Relaxed structures from a DFT study of Tl on Al's site at the intrinsic stacking fault on (111) in AlN (F-43m)

They can include metastable forms, forms that only their symmetry keeps from distorting, and reference structures, such as a clean host or a free molecule. Many lattices were held, and may come from another functional. Learned potentials proposed many of the starting structures, and made any amorphous part.

A periodic cell with the fault and a point defect at one site (131 Al, 132 N and 1 Tl atoms), relaxed in r2SCAN:
264
Lattice="9.2651 -5.3492 0 0 10.6984 0 0 0 27.6933" pbc="T T T"
Al 4.635 -2.676 0.013
Al 7.722 -2.675 0.013
Al 0.003 0 0.01
Al 3.09 -0.001 0.01
Al 6.178 0 0.01
Al 1.546 2.674 0.01
Al 4.634 2.674 0.011
Al 7.723 2.674 0.013
Al 0.002 5.349 0.013
Al 3.09 5.347 0.01
Al 6.179 5.349 0.013
Al 1.546 8.022 0.013
N 7.721 -2.675 1.905
N 0.004 0 1.9
N 3.09 -0.001 1.902
N 6.176 0.001 1.9
N 1.546 2.674 1.902
N 4.634 2.674 1.902
N 7.724 2.674 1.905
N 0.001 5.349 1.905
N 3.09 5.345 1.901
N 6.179 5.349 1.905
N 1.546 8.021 1.905
N 4.634 8.022 1.905
Al 6.178 -3.567 2.535
Al 1.546 -0.892 2.527
Al 4.634 -0.892 2.527
Al 7.718 -0.89 2.527
Al 0.002 1.782 2.527
Al 3.09 1.782 2.527
Al 6.178 1.782 2.527
Al 1.546 4.456 2.527
Al 4.634 4.456 2.527
Al 7.727 4.459 2.527
Al 0.001 7.131 2.535
Al 3.09 7.126 2.527
N 6.177 -3.567 4.43
N 1.548 -0.893 4.419
N 4.63 -0.892 4.419
N 7.711 -0.886 4.416
N 0.002 1.785 4.419
N 3.089 1.782 4.42
N 6.176 1.785 4.419
N 1.543 4.455 4.419
N 4.635 4.455 4.419
N 7.732 4.463 4.417
N 0.001 7.132 4.43
N 3.089 7.119 4.417
Al 9.253 -1.777 5.032
Al 1.545 0.891 5.044
Al 4.633 0.891 5.044
Al 3.089 3.565 5.044
Al 6.19 3.572 5.033
Al 3.089 8.901 5.032
Al 7.726 -4.455 5.053
Al 6.172 -1.781 5.053
Al 7.717 0.894 5.053
Al 1.544 6.235 5.053
Al 4.634 6.235 5.053
Al 0.006 8.917 5.053
N 7.731 -4.45 6.948
N 6.164 -1.779 6.948
N 9.235 -1.766 6.913
N 1.549 0.894 6.942
N 4.627 0.894 6.942
N 7.711 0.9 6.948
N 3.088 3.56 6.942
N 6.206 3.583 6.913
N 1.541 6.227 6.948
N 4.635 6.227 6.948
N 0.012 8.919 6.948
N 3.088 8.88 6.913
Al 3.088 -0.04 7.525
Al 1.51 2.694 7.524
Al 4.667 2.694 7.525
Al 7.71 -2.666 7.572
Al 0.007 0.004 7.577
Al 6.169 0.004 7.577
Al 9.252 0.004 7.572
Al 7.731 2.683 7.572
Al 3.088 5.34 7.577
Al 6.19 5.353 7.572
Al 1.547 8.01 7.572
Al 4.629 8.01 7.572
N 3.088 -0.252 9.38
N 1.325 2.8 9.38
N 4.85 2.8 9.38
N 7.683 -2.661 9.469
N 0.008 0.005 9.475
N 6.167 0.005 9.475
N 9.233 0.025 9.469
N 7.757 2.689 9.469
N 3.088 5.339 9.475
N 6.207 5.374 9.469
N 1.537 7.984 9.469
N 4.638 7.984 9.469
Al 6.176 -3.566 10.103
Al 9.206 -3.561 10.099
Al 4.656 -0.945 10.099
Al 7.712 -0.887 10.102
Tl 3.087 1.783 10.103
Al 6.234 1.788 10.099
Al 9.264 1.783 10.103
Al 1.509 4.505 10.099
Al 4.665 4.505 10.099
Al 7.728 4.462 10.101
Al 3.087 7.123 10.101
Al 1.519 9.753 10.098
N 6.175 -3.566 12.001
N 9.262 -3.569 11.998
N 4.635 -0.891 11.998
N 7.722 -0.893 12
N 6.177 1.78 11.998
N 9.264 1.783 12.001
N 1.545 4.461 11.998
N 4.629 4.461 11.998
N 7.717 4.457 11.999
N 3.087 7.135 11.999
N 1.539 9.807 11.998
N 3.087 1.783 12.277
Al 3.087 -1.779 12.629
Al 6.179 -1.786 12.631
Al 7.724 0.89 12.631
Al 0.002 3.565 12.629
Al 6.172 3.565 12.629
Al 9.26 3.563 12.63
Al 1.542 6.246 12.631
Al 4.632 6.246 12.631
Al 7.715 6.239 12.631
Al 1.513 0.875 12.68
Al 4.661 0.874 12.681
Al 3.087 3.601 12.681
N 3.087 -1.781 14.515
N 6.177 -1.785 14.514
N 7.722 0.891 14.514
N 0.001 3.565 14.515
N 6.174 3.565 14.515
N 9.262 3.564 14.514
N 1.542 6.243 14.514
N 4.632 6.244 14.514
N 7.717 6.24 14.514
N 1.522 0.88 14.554
N 4.652 0.88 14.555
N 3.087 3.59 14.555
Al 6.176 -3.566 15.132
Al 9.255 -3.565 15.147
Al 4.635 -0.9 15.147
Al 7.72 -0.892 15.132
Al 3.087 1.783 15.123
Al 6.185 1.785 15.147
Al 9.264 1.783 15.132
Al 1.537 4.465 15.147
Al 4.637 4.465 15.147
Al 7.719 4.458 15.132
Al 3.087 7.133 15.132
Al 1.54 9.798 15.147
N 6.176 -3.566 17.016
N 9.259 -3.563 17.025
N 4.632 -0.897 17.026
N 7.719 -0.89 17.016
N 3.088 1.783 17.014
N 6.181 1.786 17.026
N 1.538 4.461 17.026
N 4.637 4.461 17.026
N 7.721 4.459 17.016
N -0.001 7.132 17.016
N 3.088 7.131 17.016
N 1.544 9.801 17.025
Al 6.177 -1.784 17.637
Al 9.261 -1.781 17.639
Al 1.544 0.892 17.63
Al 4.631 0.892 17.63
Al 7.722 0.892 17.637
Al 3.088 3.566 17.63
Al 6.179 3.568 17.639
Al 9.263 3.565 17.636
Al 1.543 6.243 17.637
Al 4.633 6.243 17.637
Al 7.718 6.241 17.636
Al 3.088 8.912 17.639
N 7.72 -4.458 19.528
N 6.178 -1.784 19.528
N 9.264 -1.782 19.53
N 1.544 0.892 19.525
N 4.633 0.891 19.525
N 7.722 0.891 19.528
N 3.088 3.566 19.524
N 6.178 3.567 19.53
N 1.544 6.242 19.528
N 4.633 6.242 19.528
N -0.001 8.915 19.528
N 3.088 8.914 19.53
Al 4.633 -2.674 20.155
Al 7.721 -2.675 20.155
Al 0 0 20.152
Al 3.088 0 20.151
Al 6.176 0 20.152
Al 1.544 2.674 20.151
Al 4.632 2.674 20.151
Al 7.721 2.674 20.155
Al 0.001 5.35 20.155
Al 3.089 5.349 20.152
Al 6.176 5.349 20.155
Al 1.544 8.024 20.155
N 4.634 -2.675 22.047
N 7.721 -2.675 22.047
N 0.001 0 22.045
N 3.089 0 22.044
N 6.177 0 22.045
N 1.545 2.674 22.044
N 4.633 2.674 22.044
N 7.722 2.674 22.047
N 0.001 5.349 22.047
N 3.089 5.349 22.045
N 6.177 5.349 22.047
N 1.545 8.023 22.047
Al 6.177 -3.566 22.673
Al 1.545 -0.891 22.671
Al 4.633 -0.891 22.671
Al 7.721 -0.891 22.672
Al 0.001 1.783 22.671
Al 3.089 1.783 22.669
Al 6.177 1.783 22.671
Al 1.545 4.457 22.671
Al 4.633 4.457 22.671
Al 7.722 4.458 22.672
Al 0.001 7.132 22.673
Al 3.089 7.132 22.672
N 6.178 -3.566 24.565
N 1.546 -0.892 24.563
N 4.634 -0.892 24.563
N 7.722 -0.892 24.564
N 0.001 1.783 24.563
N 3.089 1.782 24.562
N 6.178 1.783 24.563
N 1.545 4.457 24.563
N 4.634 4.457 24.563
N 7.722 4.457 24.564
N 0.001 7.132 24.564
N 3.09 7.131 24.564
Al 7.722 -4.458 25.189
Al 3.09 -1.784 25.189
Al 6.178 -1.783 25.189
Al 1.546 0.891 25.187
Al 4.633 0.891 25.188
Al 7.722 0.892 25.189
Al 0.001 3.566 25.189
Al 3.09 3.565 25.188
Al 6.178 3.566 25.189
Al 1.546 6.24 25.189
Al 4.634 6.24 25.189
Al 0.002 8.915 25.189
N 7.723 -4.458 27.081
N 3.09 -1.785 27.081
N 6.178 -1.784 27.081
N 1.547 0.891 27.078
N 4.634 0.891 27.079
N 7.723 0.891 27.081
N 0.001 3.566 27.081
N 3.09 3.564 27.079
N 6.179 3.566 27.081
N 1.546 6.239 27.081
N 4.635 6.239 27.081
N 0.002 8.914 27.081

A periodic cell with the fault and a point defect at one site (131 Al, 132 N and 1 Tl atoms), relaxed in r2SCAN:
264
Lattice="9.2651 -5.3492 0 0 10.6984 0 0 0 27.6933" pbc="T T T"
Al 7.711 -2.666 0.007
Al 0.008 0.004 0.012
Al 6.17 0.004 0.012
Al 9.253 0.004 0.007
Al 7.732 2.683 0.007
Al 3.089 5.34 0.012
Al 6.191 5.353 0.007
Al 1.548 8.01 0.007
Al 4.63 8.01 0.007
N 3.089 -0.252 1.816
N 1.326 2.8 1.815
N 4.851 2.799 1.815
N 7.684 -2.662 1.905
N 0.009 0.004 1.911
N 6.169 0.004 1.911
N 9.235 0.025 1.905
N 7.758 2.688 1.905
N 3.089 5.339 1.911
N 6.208 5.373 1.905
N 1.538 7.984 1.905
N 4.639 7.984 1.905
Al 6.177 -3.567 2.54
Al 9.208 -3.562 2.535
Al 4.657 -0.945 2.535
Al 7.714 -0.888 2.536
Tl 3.089 1.782 2.541
Al 6.234 1.788 2.535
Al 1.511 4.504 2.535
Al 4.666 4.504 2.535
Al 7.729 4.461 2.537
Al 0 7.132 2.54
Al 3.089 7.123 2.536
Al 1.521 9.754 2.535
N 6.177 -3.567 4.439
N 9.264 -3.571 4.436
N 4.637 -0.891 4.436
N 7.724 -0.894 4.435
N 6.178 1.778 4.436
N 1.547 4.461 4.436
N 4.63 4.46 4.435
N 7.718 4.455 4.435
N 0 7.132 4.439
N 3.088 7.136 4.435
N 1.54 9.807 4.435
N 3.088 1.783 4.711
Al 3.089 -1.779 5.063
Al 6.183 -1.786 5.068
Al 1.516 0.874 5.122
Al 4.661 0.874 5.122
Al 7.725 0.887 5.068
Al 0.004 3.563 5.063
Al 3.088 3.599 5.121
Al 6.173 3.563 5.063
Al 9.26 3.564 5.068
Al 1.546 6.246 5.068
Al 4.631 6.246 5.067
Al 7.717 6.236 5.068
N 3.088 -1.778 6.959
N 6.182 -1.784 6.962
N 1.525 0.88 7.007
N 4.651 0.88 7.007
N 7.724 0.887 6.962
N 0.005 3.563 6.959
N 3.088 3.588 7.007
N 6.172 3.563 6.959
N 9.26 3.565 6.962
N 1.546 6.246 6.962
N 4.631 6.245 6.962
N 7.717 6.236 6.962
Al 4.634 -2.67 7.587
Al 7.725 -2.679 7.587
Al 3.088 0 7.606
Al 6.19 -0.008 7.61
Al 1.544 2.674 7.606
Al 4.632 2.674 7.606
Al 7.717 2.671 7.587
Al 0.005 5.347 7.587
Al 6.171 5.347 7.587
Al 9.251 5.341 7.61
Al 3.088 5.365 7.609
Al 1.543 8.029 7.587
N 4.633 -2.672 9.482
N 7.723 -2.677 9.482
N 3.088 -0.001 9.497
N 6.184 -0.005 9.498
N 1.543 2.675 9.497
N 4.633 2.675 9.497
N 7.718 2.672 9.482
N 0.003 5.348 9.482
N 6.173 5.348 9.482
N 9.257 5.344 9.498
N 3.088 5.358 9.498
N 1.543 8.027 9.482
Al 6.176 -3.566 10.107
Al 9.264 -3.569 10.116
Al 4.635 -0.892 10.116
Al 7.727 -0.895 10.115
Al 3.088 1.783 10.12
Al 6.177 1.781 10.116
Al 1.545 4.459 10.116
Al 4.631 4.459 10.116
Al 7.714 4.454 10.115
Al 0 7.132 10.107
Al 3.088 7.139 10.115
Al 1.542 9.807 10.116
N 6.176 -3.566 12
N 9.264 -3.567 12.007
N 1.543 -0.892 12.007
N 4.633 -0.892 12.007
N 7.724 -0.893 12.006
N 3.088 1.783 12.01
N 6.177 1.782 12.007
N 1.544 4.459 12.007
N 4.632 4.459 12.007
N 7.718 4.456 12.006
N 0 7.132 12
N 3.088 7.136 12.006
Al 3.088 -1.781 12.632
Al 6.178 -1.784 12.63
Al 1.543 0.891 12.632
Al 4.633 0.891 12.632
Al 7.722 0.891 12.63
Al 0.001 3.565 12.632
Al 3.088 3.567 12.632
Al 6.175 3.565 12.632
Al 9.264 3.565 12.63
Al 1.544 6.242 12.63
Al 4.632 6.242 12.629
Al 7.719 6.24 12.63
N 7.72 -4.458 14.511
N 3.088 -1.782 14.513
N 6.177 -1.783 14.511
N 1.544 0.891 14.513
N 4.633 0.891 14.513
N 7.721 0.891 14.511
N 0 3.566 14.513
N 3.088 3.567 14.513
N 6.176 3.566 14.513
N 1.544 6.242 14.511
N 4.632 6.242 14.511
N -0.001 8.915 14.511
Al 6.177 -3.566 15.127
Al 1.543 -0.892 15.127
Al 4.633 -0.892 15.128
Al 7.721 -0.892 15.127
Al -0.001 1.783 15.127
Al 3.088 1.783 15.127
Al 6.177 1.783 15.128
Al 1.544 4.458 15.127
Al 4.632 4.458 15.127
Al 7.72 4.458 15.127
Al 0 7.132 15.127
Al 3.088 7.133 15.127
N 6.177 -3.566 17.009
N 1.544 -0.892 17.009
N 4.633 -0.892 17.009
N 7.721 -0.891 17.009
N 0 1.783 17.009
N 3.088 1.783 17.008
N 6.177 1.783 17.009
N 1.544 4.458 17.009
N 4.633 4.458 17.009
N 7.721 4.458 17.009
N 0 7.132 17.009
N 3.088 7.132 17.009
Al 7.721 -4.458 17.624
Al 3.088 -1.783 17.624
Al 6.177 -1.783 17.624
Al 1.544 0.892 17.623
Al 4.632 0.892 17.623
Al 7.721 0.892 17.624
Al 0 3.566 17.624
Al 3.088 3.566 17.623
Al 6.177 3.566 17.624
Al 1.544 6.241 17.624
Al 4.633 6.241 17.624
Al 0 8.915 17.624
N 7.721 -4.458 19.516
N 3.089 -1.784 19.516
N 6.177 -1.783 19.516
N 1.545 0.892 19.514
N 4.632 0.892 19.514
N 7.721 0.892 19.516
N 0 3.566 19.516
N 3.088 3.566 19.514
N 6.177 3.566 19.516
N 1.544 6.241 19.516
N 4.633 6.241 19.516
N 0 8.915 19.516
Al 4.633 -2.675 20.141
Al 7.721 -2.675 20.141
Al 0.001 0 20.139
Al 3.088 0 20.139
Al 6.176 0 20.138
Al 1.544 2.674 20.139
Al 4.633 2.674 20.139
Al 7.722 2.674 20.141
Al 0 5.35 20.141
Al 3.089 5.348 20.139
Al 6.177 5.349 20.141
Al 1.544 8.023 20.141
N 4.633 -2.676 22.034
N 7.72 -2.674 22.034
N 0.003 0.001 22.029
N 3.089 0 22.03
N 6.175 0.001 22.029
N 1.545 2.674 22.03
N 4.633 2.674 22.03
N 7.723 2.675 22.034
N 0 5.35 22.034
N 3.089 5.346 22.029
N 6.178 5.349 22.034
N 1.545 8.022 22.034
Al 6.177 -3.567 22.663
Al 1.545 -0.892 22.655
Al 4.633 -0.892 22.655
Al 7.717 -0.889 22.655
Al 0.001 1.783 22.655
Al 3.089 1.783 22.655
Al 6.177 1.783 22.655
Al 1.545 4.457 22.655
Al 4.633 4.457 22.655
Al 7.726 4.46 22.655
Al 0.001 7.132 22.663
Al 3.089 7.127 22.655
N 1.547 -0.892 24.547
N 4.631 -0.892 24.547
N 7.711 -0.886 24.545
N 0.002 1.785 24.547
N 3.089 1.783 24.548
N 6.176 1.785 24.547
N 1.543 4.455 24.547
N 4.635 4.455 24.547
N 7.732 4.463 24.545
N 3.089 7.119 24.545
N 6.178 -3.567 24.558
N 0.001 7.132 24.558
Al 7.726 -4.455 25.181
Al 6.172 -1.781 25.181
Al 9.254 -1.777 25.16
Al 1.545 0.891 25.172
Al 4.633 0.891 25.172
Al 7.717 0.894 25.181
Al 3.089 3.565 25.172
Al 6.189 3.573 25.161
Al 1.545 6.235 25.181
Al 4.634 6.235 25.181
Al 0.006 8.917 25.181
Al 3.089 8.901 25.161
N 9.236 -1.766 27.041
N 6.207 3.583 27.041
N 3.089 8.88 27.041
N 7.732 -4.45 27.076
N 6.165 -1.779 27.076
N 1.55 0.894 27.07
N 4.629 0.894 27.07
N 7.712 0.899 27.076
N 3.089 3.56 27.07
N 1.543 6.227 27.076
N 4.636 6.227 27.076
N 0.013 8.919 27.076
Al 3.089 -0.04 27.653
Al 1.511 2.694 27.653
Al 4.667 2.694 27.653

A periodic cell with the fault and a point defect at one site (131 Al, 132 N and 1 Tl atoms), relaxed in r2SCAN:
264
Lattice="9.2651 -5.3492 0 0 10.6984 0 0 0 27.6933" pbc="T T T"
Al 4.625 -2.67 0.015
Al 7.688 -2.627 0.013
Tl 0 0.001 0.016
Al 3.147 0.006 0.013
Al 6.177 0.001 0.019
Al 7.698 2.622 0.012
Al 1.578 2.722 0.012
Al 4.641 2.68 0.015
Al 0.001 5.34 0.015
Al 3.089 5.35 0.019
Al 6.119 5.355 0.013
Al 1.569 7.971 0.013
N 4.636 -2.676 1.913
N 7.724 -2.671 1.913
N 3.091 -0.004 1.913
N 6.177 0 1.917
N 1.542 2.678 1.913
N 4.63 2.673 1.913
N 7.717 2.675 1.913
N 3.089 5.349 1.917
N 6.175 5.345 1.913
N 0 5.352 1.913
N 1.549 8.024 1.913
N 0.001 0 2.186
Al 6.181 -3.568 2.541
Al 4.638 -0.895 2.546
Al 7.722 -0.886 2.546
Al 3.086 1.781 2.541
Al 6.172 1.781 2.546
Al 1.544 4.463 2.546
Al 4.629 4.454 2.546
Al 0.001 7.136 2.541
Al 3.094 7.13 2.546
Al 1.574 -0.908 2.596
Al 0.001 1.816 2.596
Al 7.693 4.441 2.596
N 6.181 -3.569 4.437
N 4.637 -0.896 4.44
N 7.723 -0.887 4.44
N 3.085 1.781 4.437
N 6.172 1.782 4.44
N 1.543 4.463 4.44
N 4.63 4.454 4.44
N 0.001 7.137 4.437
N 3.094 7.131 4.44
N 1.564 -0.902 4.481
N 0.001 1.805 4.481
N 7.703 4.447 4.482
Al 7.722 -4.458 5.08
Al 3.102 -1.791 5.085
Al 6.182 -1.785 5.066
Al 1.545 0.891 5.08
Al 4.629 0.888 5.066
Al 7.721 0.896 5.066
Al 0.001 3.581 5.085
Al 3.084 3.565 5.066
Al 6.164 3.558 5.085
Al 1.546 6.246 5.066
Al 4.637 6.237 5.066
Al 0.001 8.915 5.08
N 7.721 -4.457 6.972
N 3.096 -1.787 6.974
N 6.18 -1.784 6.96
N 1.546 0.892 6.972
N 4.631 0.889 6.96
N 7.721 0.894 6.96
N 0.001 3.575 6.974
N 3.086 3.565 6.96
N 6.17 3.562 6.974
N 1.545 6.244 6.96
N 4.636 6.239 6.96
N 0.001 8.914 6.972
Al 4.639 -2.678 7.592
Al 7.723 -2.673 7.593
Al 0.001 0 7.595
Al 3.089 -0.002 7.593
Al 6.177 0 7.585
Al 1.543 2.676 7.593
Al 4.627 2.671 7.592
Al 7.72 2.675 7.593
Al 3.089 5.349 7.585
Al 6.177 5.347 7.593
Al 0.001 5.356 7.592
Al 1.547 8.024 7.593
N 4.636 -2.677 9.484
N 7.722 -2.674 9.485
N 0.001 0 9.487
N 3.09 -0.001 9.485
N 6.177 0 9.479
N 1.545 2.675 9.485
N 4.63 2.673 9.484
N 7.721 2.674 9.485
N 3.089 5.349 9.479
N 6.177 5.348 9.485
N 0.001 5.353 9.484
N 1.546 8.024 9.485
Al 6.179 -3.567 10.111
Al 1.545 -0.892 10.111
Al 4.634 -0.893 10.108
Al 7.722 -0.89 10.108
Al 0.001 1.784 10.111
Al 3.087 1.782 10.111
Al 6.176 1.782 10.108
Al 1.545 4.459 10.108
Al 4.632 4.457 10.108
Al 7.721 4.457 10.111
Al 0.001 7.134 10.111
Al 3.09 7.132 10.108
N 6.178 -3.566 12.002
N 1.545 -0.892 12.003
N 4.634 -0.892 12
N 7.721 -0.891 12
N 0.001 1.783 12.003
N 3.089 1.783 12.002
N 6.177 1.783 12
N 1.545 4.458 12
N 4.633 4.457 12
N 7.721 4.458 12.003
N 0.001 7.133 12.002
N 3.089 7.132 12
Al 7.722 -4.458 12.628
Al 3.09 -1.783 12.626
Al 6.178 -1.783 12.627
Al 1.545 0.892 12.627
Al 4.633 0.891 12.627
Al 7.721 0.892 12.627
Al 0.001 3.567 12.626
Al 3.089 3.566 12.626
Al 6.177 3.566 12.626
Al 1.545 6.241 12.626
Al 4.633 6.24 12.627
Al 0.001 8.915 12.627
N 7.721 -4.457 14.509
N 3.089 -1.783 14.508
N 6.177 -1.783 14.508
N 1.545 0.892 14.509
N 4.633 0.891 14.508
N 7.721 0.892 14.508
N 0.001 3.567 14.508
N 3.089 3.566 14.508
N 6.177 3.566 14.508
N 1.545 6.241 14.508
N 4.633 6.241 14.508
N 0.001 8.915 14.509
Al 6.177 -3.566 15.124
Al 1.545 -0.891 15.123
Al 4.633 -0.891 15.124
Al 7.721 -0.891 15.124
Al 0.001 1.783 15.123
Al 3.089 1.783 15.124
Al 6.177 1.783 15.124
Al 1.545 4.458 15.124
Al 4.633 4.458 15.124
Al 7.721 4.458 15.123
Al 0.001 7.132 15.124
Al 3.089 7.132 15.124
N 6.177 -3.566 17.007
N 1.544 -0.891 17.005
N 4.633 -0.891 17.006
N 7.721 -0.892 17.006
N 0 1.783 17.005
N 3.089 1.784 17.007
N 6.177 1.783 17.006
N 1.545 4.458 17.006
N 4.633 4.458 17.006
N 7.722 4.458 17.005
N 0 7.132 17.007
N 3.089 7.132 17.006
Al 7.721 -4.457 17.62
Al 3.088 -1.783 17.619
Al 6.177 -1.783 17.622
Al 1.545 0.892 17.62
Al 4.633 0.892 17.622
Al 7.721 0.891 17.622
Al 0 3.566 17.619
Al 3.089 3.567 17.622
Al 6.178 3.567 17.62
Al 1.545 6.24 17.622
Al 4.632 6.241 17.622
Al 0 8.916 17.62
N 7.721 -4.457 19.511
N 3.086 -1.782 19.509
N 6.176 -1.782 19.514
N 1.545 0.892 19.511
N 4.634 0.892 19.514
N 7.721 0.891 19.514
N 0 3.564 19.509
N 3.09 3.567 19.514
N 6.179 3.567 19.51
N 1.544 6.24 19.514
N 4.632 6.241 19.514
N 0 8.916 19.511
Al 4.629 -2.672 20.136
Al 7.721 -2.675 20.136
Al 0 0 20.135
Al 3.088 0 20.136
Al 6.177 0 20.142
Al 1.545 2.675 20.136
Al 4.637 2.677 20.136
Al 7.722 2.675 20.136
Al 0 5.345 20.136
Al 3.089 5.349 20.142
Al 6.177 5.349 20.136
Al 1.544 8.024 20.136
N 4.622 -2.668 22.025
N 7.719 -2.676 22.027
N 0 0 22.027
N 3.088 0.003 22.027
N 6.177 0 22.037
N 1.546 2.673 22.027
N 4.644 2.681 22.025
N 7.724 2.674 22.027
N 0 5.337 22.025
N 3.089 5.35 22.037
N 6.178 5.352 22.027
N 1.542 8.024 22.027
Al 6.165 -3.559 22.64
Al 3.101 1.791 22.64
Al 0 7.119 22.64
Al 1.544 -0.891 22.65
Al 4.628 -0.888 22.66
Al 7.721 -0.897 22.66
Al 0 1.783 22.65
Al 6.182 1.785 22.66
Al 1.545 4.453 22.66
Al 4.637 4.461 22.66
Al 7.721 4.458 22.65
Al 3.084 7.135 22.66
N 6.147 -3.548 24.52
N 1.54 -0.888 24.548
N 0 1.778 24.548
N 3.119 1.801 24.52
N 7.726 4.461 24.548
N 0 7.098 24.52
N 4.623 -0.883 24.556
N 7.719 -0.904 24.556
N 6.189 1.788 24.555
N 1.547 4.445 24.555
N 4.643 4.467 24.555
N 3.076 7.137 24.555
Al 7.687 -4.437 25.131
Al 1.579 0.912 25.131
Al 0 8.876 25.132
Al 3.081 -1.778 25.184
Al 6.164 -1.778 25.18
Al 4.643 0.901 25.18
Al 7.724 0.878 25.18
Al 0.001 3.558 25.184
Al 3.102 3.571 25.18
Al 6.185 3.571 25.184
Al 1.542 6.228 25.18
Al 4.623 6.25 25.18
N 7.503 -4.331 26.986
N 1.763 1.018 26.987
N 0.001 8.664 26.987
N 3.08 -1.778 27.083
N 6.146 -1.757 27.077
N 4.67 0.906 27.077
N 7.715 0.853 27.077
N 0.001 3.556 27.083
N 3.12 3.592 27.077
N 6.186 3.571 27.083
N 1.551 6.202 27.077
N 4.596 6.255 27.077
